Relaxed surfaces of ScTaRu2 (Fm-3m)

Miller indices refer to the conventional cell with roughly a = 6.3 Å. A slab's termination, or an adsorbate's site, needn't be the most stable one. Unless it was free, the lattice is the bulk crystal's, which may come from another functional.

A (110) slab (8 Ru, 4 Sc and 4 Ta atoms), relaxed in r2SCAN:
16
Lattice="4.475 0 0 0 6.3286 0 0 0 21.6125" pbc="T T F"
Sc 0 0 7.196
Ru 2.237 1.648 7.586
Ta 0 3.164 7.625
Ru 2.237 4.681 7.586
Ta 2.237 0 9.556
Ru 0 1.562 9.674
Ru 0 4.767 9.674
Sc 2.237 3.164 9.755
Sc 0 0 11.858
Ru 2.237 1.602 11.939
Ru 2.237 4.726 11.939
Ta 0 3.164 12.057
Ta 2.237 0 13.988
Ru 0 1.517 14.027
Ru 0 4.812 14.027
Sc 2.237 3.164 14.417

A (110) slab with O added as an adsorbate (1 O, 16 Ru, 8 Sc and 8 Ta atoms), relaxed in r2SCAN with the first 16 atoms held:
33
Lattice="4.475 6.3286 0 -4.475 6.3286 0 0 0 21.6125" pbc="T T F"
Sc 0 0 5.946
Sc 0 6.329 5.946
Ru -2.237 4.681 6.336
Ru 2.237 4.681 6.336
Ru -2.237 7.976 6.336
Ru 2.237 7.976 6.336
Ta 0 3.164 6.375
Ta 0 9.493 6.375
Ta -2.237 6.329 8.306
Ta 2.237 6.329 8.306
Ru 0 1.562 8.424
Ru 0 4.767 8.424
Ru 0 7.891 8.424
Ru 0 11.095 8.424
Sc -2.237 3.164 8.505
Sc 2.237 3.164 8.505
Sc -4.465 6.334 10.616
Sc -0.018 6.332 10.619
Ru -2.238 4.744 10.694
Ru 2.239 4.735 10.664
Ru -2.244 7.935 10.657
Ru 2.234 7.934 10.683
Ta 0.015 3.162 10.799
Ta -0.002 9.489 10.788
Ru 0 1.512 12.769
Ru 0.126 4.807 12.778
Ta -2.232 6.339 12.85
Ta 2.221 6.327 12.752
Ru -0.015 7.871 12.754
Ru -0.133 11.145 12.756
Sc -2.228 3.198 13.182
Sc 2.22 3.173 13.164
O -1.65 4.941 14.042

A (110) slab with O added as an adsorbate (1 O, 16 Ru, 8 Sc and 8 Ta atoms), relaxed in r2SCAN with the first 16 atoms held:
33
Lattice="4.475 6.3286 0 -4.475 6.3286 0 0 0 21.6125" pbc="T T F"
Sc 0 0 5.946
Sc 0 6.329 5.946
Ru -2.237 4.681 6.336
Ru 2.237 4.681 6.336
Ru -2.237 7.976 6.336
Ru 2.237 7.976 6.336
Ta 0 3.164 6.375
Ta 0 9.493 6.375
Ta -2.237 6.329 8.306
Ta 2.237 6.329 8.306
Ru 0 1.562 8.424
Ru 0 4.767 8.424
Ru 0 7.891 8.424
Ru 0 11.095 8.424
Sc -2.237 3.164 8.505
Sc 2.237 3.164 8.505
Ru -2.237 4.712 10.642
Sc -4.464 6.331 10.618
Sc -0.011 6.331 10.618
Ru 2.237 4.73 10.68
Ru -2.237 7.914 10.689
Ru 2.237 7.926 10.681
Ta -0.006 3.172 10.788
Ta 0.006 9.501 10.788
Ru -0.122 1.521 12.781
Ru -0.01 4.809 12.752
Ta -2.237 6.292 12.841
Ta 2.237 6.345 12.771
Ru 0.122 7.849 12.781
Ru 0.01 11.138 12.752
Sc -2.237 9.488 13.151
Sc 2.237 9.472 13.175
O -2.237 7.713 14.1
